Relaxed structures from a DFT study of CH3CH(CH3)CH(CH3)CH3 adsorbed on Ru(10-15)

They can include metastable forms and reference structures, such as a clean host or a free molecule. Learned potentials proposed many of the starting structures, and made any amorphous part.

A slab (C6H14Ru80), relaxed in rev-vdW-DF2 with the first 40 atoms held:
100
Lattice="12.5651 0 0 -1.1695 10.7792 0 0 0 25" pbc="T T F"
Ru 6.883 0.747 6
Ru 6.591 3.442 6
Ru 6.299 6.136 6
Ru 6.006 8.831 6
Ru 0.308 0.034 6.134
Ru 0.016 2.728 6.134
Ru -0.276 5.423 6.134
Ru -0.569 8.118 6.134
Ru 4.544 1.856 6.803
Ru 4.252 4.551 6.803
Ru 3.96 7.246 6.803
Ru 3.667 9.941 6.803
Ru 10.535 1.143 6.937
Ru 10.242 3.838 6.937
Ru 9.95 6.533 6.937
Ru 9.657 9.227 6.937
Ru 2.498 0.271 7.607
Ru 2.205 2.966 7.607
Ru 1.913 5.661 7.607
Ru 1.621 8.355 7.607
Ru 8.196 2.252 7.741
Ru 7.903 4.947 7.741
Ru 7.611 7.642 7.741
Ru 7.318 10.337 7.741
Ru 0.159 1.381 8.411
Ru -0.134 4.075 8.411
Ru -0.426 6.77 8.411
Ru -0.718 9.465 8.411
Ru 6.149 0.667 8.544
Ru 5.857 3.362 8.544
Ru 5.564 6.057 8.544
Ru 5.272 8.752 8.544
Ru 10.385 2.49 9.214
Ru 10.092 5.185 9.214
Ru 9.8 7.88 9.214
Ru 9.508 10.574 9.214
Ru 3.81 1.777 9.348
Ru 3.518 4.471 9.348
Ru 3.225 7.166 9.348
Ru 2.933 9.861 9.348
Ru 8.349 0.907 10.009
Ru 8.055 3.601 10.007
Ru 7.761 6.296 10.006
Ru 7.471 8.991 10.008
Ru 1.77 0.189 10.111
Ru 1.476 2.888 10.113
Ru 1.182 5.581 10.116
Ru 0.891 8.274 10.117
Ru 6.003 2.016 10.794
Ru 5.708 4.71 10.795
Ru 5.416 7.405 10.796
Ru 5.125 10.101 10.794
Ru 11.967 1.296 10.936
Ru 11.682 3.993 10.934
Ru 11.387 6.689 10.947
Ru 11.092 9.385 10.938
Ru 3.928 0.428 11.647
Ru 3.634 3.121 11.648
Ru 3.344 5.816 11.646
Ru 3.051 8.512 11.647
Ru 9.626 2.412 11.743
Ru 9.333 5.104 11.733
Ru 9.043 7.796 11.734
Ru 8.75 10.49 11.745
Ru 1.585 1.532 12.319
Ru 1.293 4.215 12.316
Ru 1.003 6.926 12.328
Ru 0.709 9.628 12.316
Ru 7.551 0.821 12.47
Ru 7.258 3.516 12.47
Ru 6.967 6.21 12.469
Ru 6.674 8.907 12.47
Ru 11.89 2.632 13.077
Ru 11.585 5.328 13.095
Ru 11.305 8.075 13.088
Ru 11.015 10.754 13.081
Ru 5.322 1.943 13.231
Ru 5.03 4.638 13.232
Ru 4.741 7.334 13.233
Ru 4.447 10.027 13.23
H 1.281 6.688 14.591
H 11.144 6.058 14.901
H -0.64 8.359 15.261
H 3.176 5.288 15.402
H 1.652 4.404 15.538
H -0.413 4.626 15.532
H 3.346 7.681 15.601
C 1.471 6.596 15.698
C 11.677 5.584 15.792
H 1.94 8.741 15.787
C 2.203 5.276 15.925
C 2.359 7.772 16.094
C -0.591 7.995 16.322
C 0.081 6.622 16.372
H 10.835 5.367 16.468
H 10.944 7.955 16.704
H -0.043 8.769 16.875
H 2.398 5.116 16.999
H 2.537 7.792 17.183
H 0.24 6.359 17.437

A slab (C6H14Ru80), relaxed in rev-vdW-DF2 with the first 40 atoms held:
100
Lattice="12.5651 0 0 -1.1695 10.7792 0 0 0 25" pbc="T T F"
Ru 6.883 0.747 6
Ru 6.591 3.442 6
Ru 6.299 6.136 6
Ru 6.006 8.831 6
Ru 0.308 0.034 6.134
Ru 0.016 2.728 6.134
Ru -0.276 5.423 6.134
Ru -0.569 8.118 6.134
Ru 4.544 1.856 6.803
Ru 4.252 4.551 6.803
Ru 3.96 7.246 6.803
Ru 3.667 9.941 6.803
Ru 10.535 1.143 6.937
Ru 10.242 3.838 6.937
Ru 9.95 6.533 6.937
Ru 9.657 9.227 6.937
Ru 2.498 0.271 7.607
Ru 2.205 2.966 7.607
Ru 1.913 5.661 7.607
Ru 1.621 8.355 7.607
Ru 8.196 2.252 7.741
Ru 7.903 4.947 7.741
Ru 7.611 7.642 7.741
Ru 7.318 10.337 7.741
Ru 0.159 1.381 8.411
Ru -0.134 4.075 8.411
Ru -0.426 6.77 8.411
Ru -0.718 9.465 8.411
Ru 6.149 0.667 8.544
Ru 5.857 3.362 8.544
Ru 5.564 6.057 8.544
Ru 5.272 8.752 8.544
Ru 10.385 2.49 9.214
Ru 10.092 5.185 9.214
Ru 9.8 7.88 9.214
Ru 9.508 10.574 9.214
Ru 3.81 1.777 9.348
Ru 3.518 4.471 9.348
Ru 3.225 7.166 9.348
Ru 2.933 9.861 9.348
Ru 8.347 0.906 10.008
Ru 8.054 3.602 10.007
Ru 7.763 6.296 10.007
Ru 7.469 8.988 10.007
Ru 1.767 0.193 10.115
Ru 1.475 2.884 10.115
Ru 1.184 5.579 10.113
Ru 0.891 8.277 10.113
Ru 6.001 2.015 10.796
Ru 5.71 4.709 10.794
Ru 5.418 7.406 10.795
Ru 5.126 10.1 10.796
Ru 11.981 1.3 10.948
Ru 11.683 3.991 10.94
Ru 11.383 6.688 10.935
Ru 11.097 9.387 10.941
Ru 3.927 0.426 11.649
Ru 3.634 3.121 11.647
Ru 3.344 5.817 11.645
Ru 3.052 8.51 11.645
Ru 9.627 2.409 11.716
Ru 9.336 5.103 11.739
Ru 9.043 7.798 11.739
Ru 8.75 10.492 11.716
Ru 1.582 1.534 12.331
Ru 1.289 4.23 12.325
Ru 0.999 6.923 12.319
Ru 0.704 9.617 12.325
Ru 7.551 0.821 12.475
Ru 7.258 3.517 12.47
Ru 6.966 6.21 12.47
Ru 6.675 8.904 12.47
Ru 11.892 2.667 13.113
Ru 11.603 5.369 13.08
Ru 11.314 8.024 13.079
Ru 11.017 10.725 13.113
Ru 5.323 1.942 13.231
Ru 5.03 4.636 13.23
Ru 4.738 7.331 13.231
Ru 4.446 10.025 13.231
H 10.432 2.648 14.547
H 9.546 10.472 14.525
H 8.739 0.988 14.846
H 12.289 0.149 15.43
H 12.073 2.467 15.429
C 10.965 2.468 15.531
C 10.028 10.727 15.518
C 8.924 1.007 15.947
H 8.412 3.145 16.015
H 7.641 9.591 16.028
C 10.454 1.147 16.122
H 10.707 3.347 16.137
H 9.926 9.807 16.109
H 7.076 2.052 16.392
H 6.127 10.425 16.396
C 8.159 2.201 16.519
C 7.219 10.476 16.526
H 10.676 1.163 17.208
H 8.359 2.318 17.598
H 7.434 10.404 17.606

A slab (C6H14Ru80), relaxed in rev-vdW-DF2 with the first 40 atoms held:
100
Lattice="12.5651 0 0 -1.1695 10.7792 0 0 0 25" pbc="T T F"
Ru 6.883 0.747 6
Ru 6.591 3.442 6
Ru 6.299 6.136 6
Ru 6.006 8.831 6
Ru 0.308 0.034 6.134
Ru 0.016 2.728 6.134
Ru -0.276 5.423 6.134
Ru -0.569 8.118 6.134
Ru 4.544 1.856 6.803
Ru 4.252 4.551 6.803
Ru 3.96 7.246 6.803
Ru 3.667 9.941 6.803
Ru 10.535 1.143 6.937
Ru 10.242 3.838 6.937
Ru 9.95 6.533 6.937
Ru 9.657 9.227 6.937
Ru 2.498 0.271 7.607
Ru 2.205 2.966 7.607
Ru 1.913 5.661 7.607
Ru 1.621 8.355 7.607
Ru 8.196 2.252 7.741
Ru 7.903 4.947 7.741
Ru 7.611 7.642 7.741
Ru 7.318 10.337 7.741
Ru 0.159 1.381 8.411
Ru -0.134 4.075 8.411
Ru -0.426 6.77 8.411
Ru -0.718 9.465 8.411
Ru 6.149 0.667 8.544
Ru 5.857 3.362 8.544
Ru 5.564 6.057 8.544
Ru 5.272 8.752 8.544
Ru 10.385 2.49 9.214
Ru 10.092 5.185 9.214
Ru 9.8 7.88 9.214
Ru 9.508 10.574 9.214
Ru 3.81 1.777 9.348
Ru 3.518 4.471 9.348
Ru 3.225 7.166 9.348
Ru 2.933 9.861 9.348
Ru 8.347 0.906 10.014
Ru 8.053 3.602 10.007
Ru 7.764 6.296 10.006
Ru 7.468 8.989 10.007
Ru 1.767 0.191 10.112
Ru 1.475 2.886 10.113
Ru 1.184 5.581 10.113
Ru 0.891 8.275 10.113
Ru 6.003 2.017 10.795
Ru 5.708 4.708 10.791
Ru 5.416 7.406 10.791
Ru 5.126 10.099 10.795
Ru 11.967 1.299 10.937
Ru 11.676 3.994 10.935
Ru 11.384 6.689 10.935
Ru 11.092 9.383 10.935
Ru 3.927 0.426 11.647
Ru 3.339 5.815 11.649
Ru 9.632 2.41 11.731
Ru 3.633 3.117 11.65
Ru 9.336 5.102 11.744
Ru 9.043 7.799 11.744
Ru 3.047 8.514 11.65
Ru 8.754 10.491 11.732
Ru 1.578 1.532 12.325
Ru 1.287 4.228 12.323
Ru 0.996 6.923 12.321
Ru 0.703 9.618 12.324
Ru 7.564 0.822 12.473
Ru 7.259 3.526 12.463
Ru 6.965 6.21 12.468
Ru 6.677 8.894 12.463
Ru 11.885 2.656 13.086
Ru 11.595 5.351 13.081
Ru 11.304 8.04 13.08
Ru 11.007 10.736 13.086
Ru 5.307 1.953 13.242
Ru 5.026 4.642 13.225
Ru 4.735 7.324 13.224
Ru 4.434 10.011 13.242
H 8.286 0.911 14.602
H 10.555 0.025 15.163
H 10.234 2.385 15.162
H 6.072 1.95 15.317
H 5.269 10.104 15.313
H 8.694 3.168 15.534
H 8.12 9.638 15.568
C 8.669 0.97 15.664
C 9.344 2.329 15.821
C 8.519 10.627 15.833
C 6.406 1.923 16.387
C 5.572 10.227 16.385
C 7.428 0.801 16.572
H 6.803 2.921 16.61
H 6.218 9.371 16.616
H 9.687 2.482 16.858
H 8.902 10.593 16.867
H 5.507 1.755 16.997
H 4.657 10.151 16.989
H 7.79 0.851 17.62

A slab (C6H14Ru80), relaxed in rev-vdW-DF2 with the first 40 atoms held:
100
Lattice="12.5651 0 0 -1.1695 10.7792 0 0 0 25" pbc="T T F"
Ru 6.883 0.747 6
Ru 6.591 3.442 6
Ru 6.299 6.136 6
Ru 6.006 8.831 6
Ru 0.308 0.034 6.134
Ru 0.016 2.728 6.134
Ru -0.276 5.423 6.134
Ru -0.569 8.118 6.134
Ru 4.544 1.856 6.803
Ru 4.252 4.551 6.803
Ru 3.96 7.246 6.803
Ru 3.667 9.941 6.803
Ru 10.535 1.143 6.937
Ru 10.242 3.838 6.937
Ru 9.95 6.533 6.937
Ru 9.657 9.227 6.937
Ru 2.498 0.271 7.607
Ru 2.205 2.966 7.607
Ru 1.913 5.661 7.607
Ru 1.621 8.355 7.607
Ru 8.196 2.252 7.741
Ru 7.903 4.947 7.741
Ru 7.611 7.642 7.741
Ru 7.318 10.337 7.741
Ru 0.159 1.381 8.411
Ru -0.134 4.075 8.411
Ru -0.426 6.77 8.411
Ru -0.718 9.465 8.411
Ru 6.149 0.667 8.544
Ru 5.857 3.362 8.544
Ru 5.564 6.057 8.544
Ru 5.272 8.752 8.544
Ru 10.385 2.49 9.214
Ru 10.092 5.185 9.214
Ru 9.8 7.88 9.214
Ru 9.508 10.574 9.214
Ru 3.81 1.777 9.348
Ru 3.518 4.471 9.348
Ru 3.225 7.166 9.348
Ru 2.933 9.861 9.348
Ru 8.347 0.907 10.007
Ru 8.056 3.601 10.008
Ru 7.762 6.295 10.007
Ru 7.47 8.991 10.008
Ru 1.766 0.189 10.115
Ru 1.476 2.884 10.113
Ru 1.183 5.583 10.113
Ru 0.889 8.277 10.115
Ru 6.003 2.015 10.794
Ru 5.711 4.711 10.794
Ru 5.418 7.405 10.794
Ru 5.123 10.1 10.795
Ru 11.975 1.3 10.938
Ru 11.675 3.994 10.937
Ru 11.39 6.69 10.939
Ru 11.107 9.385 10.947
Ru 3.926 0.426 11.648
Ru 3.636 3.122 11.646
Ru 3.343 5.815 11.646
Ru 3.049 8.51 11.648
Ru 9.628 2.406 11.741
Ru 9.335 5.105 11.741
Ru 9.039 7.798 11.725
Ru 8.747 10.491 11.725
Ru 1.583 1.537 12.322
Ru 1.293 4.229 12.319
Ru 0.998 6.921 12.323
Ru 0.713 9.619 12.327
Ru 7.551 0.82 12.47
Ru 7.258 3.515 12.47
Ru 6.967 6.211 12.47
Ru 6.673 8.905 12.47
Ru 11.892 2.676 13.078
Ru 11.603 5.328 13.078
Ru 11.306 8.029 13.106
Ru 11.012 10.753 13.105
Ru 5.322 1.941 13.23
Ru 5.03 4.636 13.23
Ru 4.739 7.331 13.23
Ru 4.446 10.026 13.231
H 9.922 7.963 14.802
H 9.672 10.605 14.819
H -0.839 8.162 15.219
H -1.068 10.689 15.196
H 7.89 8.343 15.448
C 10.679 8.088 15.618
C 10.459 10.605 15.617
H 7.664 10.091 15.673
H 11.472 0.744 16.199
H 10.646 7.159 16.206
C 7.798 9.136 16.207
C 10.355 9.328 16.457
H 6.866 8.945 16.76
C 8.988 9.185 17.171
H 11.124 9.394 17.25
H 9.819 0.488 17.75
H 9.03 8.217 17.705
C 8.784 10.281 18.22
H 7.882 10.082 18.817
H 9.639 10.346 18.911

A slab (C6H14Ru80), relaxed in rev-vdW-DF2 with the first 40 atoms held:
100
Lattice="12.5651 0 0 -1.1695 10.7792 0 0 0 25" pbc="T T F"
Ru 6.883 0.747 6
Ru 6.591 3.442 6
Ru 6.299 6.136 6
Ru 6.006 8.831 6
Ru 0.308 0.034 6.134
Ru 0.016 2.728 6.134
Ru -0.276 5.423 6.134
Ru -0.569 8.118 6.134
Ru 4.544 1.856 6.803
Ru 4.252 4.551 6.803
Ru 3.96 7.246 6.803
Ru 3.667 9.941 6.803
Ru 10.535 1.143 6.937
Ru 10.242 3.838 6.937
Ru 9.95 6.533 6.937
Ru 9.657 9.227 6.937
Ru 2.498 0.271 7.607
Ru 2.205 2.966 7.607
Ru 1.913 5.661 7.607
Ru 1.621 8.355 7.607
Ru 8.196 2.252 7.741
Ru 7.903 4.947 7.741
Ru 7.611 7.642 7.741
Ru 7.318 10.337 7.741
Ru 0.159 1.381 8.411
Ru -0.134 4.075 8.411
Ru -0.426 6.77 8.411
Ru -0.718 9.465 8.411
Ru 6.149 0.667 8.544
Ru 5.857 3.362 8.544
Ru 5.564 6.057 8.544
Ru 5.272 8.752 8.544
Ru 10.385 2.49 9.214
Ru 10.092 5.185 9.214
Ru 9.8 7.88 9.214
Ru 9.508 10.574 9.214
Ru 3.81 1.777 9.348
Ru 3.518 4.471 9.348
Ru 3.225 7.166 9.348
Ru 2.933 9.861 9.348
Ru 8.347 0.906 10.009
Ru 8.054 3.602 10.007
Ru 7.763 6.296 10.007
Ru 7.469 8.989 10.007
Ru 1.767 0.193 10.116
Ru 1.475 2.884 10.115
Ru 1.184 5.579 10.113
Ru 0.891 8.277 10.113
Ru 6.002 2.015 10.796
Ru 5.71 4.709 10.794
Ru 5.418 7.406 10.795
Ru 5.126 10.1 10.795
Ru 11.982 1.3 10.948
Ru 11.683 3.992 10.94
Ru 11.383 6.688 10.935
Ru 11.098 9.386 10.94
Ru 3.927 0.426 11.649
Ru 3.634 3.121 11.648
Ru 3.344 5.817 11.645
Ru 3.052 8.51 11.645
Ru 9.627 2.408 11.717
Ru 9.336 5.103 11.739
Ru 9.044 7.798 11.739
Ru 8.75 10.492 11.717
Ru 1.582 1.534 12.331
Ru 1.289 4.23 12.325
Ru 1 6.923 12.319
Ru 0.705 9.617 12.325
Ru 7.551 0.821 12.475
Ru 7.258 3.516 12.47
Ru 6.966 6.21 12.47
Ru 6.675 8.904 12.47
Ru 11.893 2.667 13.112
Ru 11.603 5.369 13.08
Ru 11.314 8.024 13.079
Ru 11.018 10.725 13.112
Ru 5.324 1.942 13.231
Ru 5.031 4.636 13.23
Ru 4.739 7.331 13.231
Ru 4.447 10.025 13.231
H 10.437 2.632 14.548
H 9.58 10.46 14.544
H 8.762 0.96 14.873
H 12.328 0.166 15.428
H 12.084 2.483 15.428
C 10.976 2.467 15.532
C 10.071 10.73 15.53
C 8.957 0.982 15.972
H 8.417 3.113 16.045
C 10.487 1.143 16.133
H 10.706 3.346 16.132
H 7.703 9.565 16.052
H 9.989 9.813 16.128
H 7.099 2.002 16.436
H 6.183 10.378 16.439
C 8.182 2.165 16.552
C 7.275 10.444 16.555
H 10.717 1.167 17.217
H 8.39 2.285 17.629
H 7.503 10.373 17.633
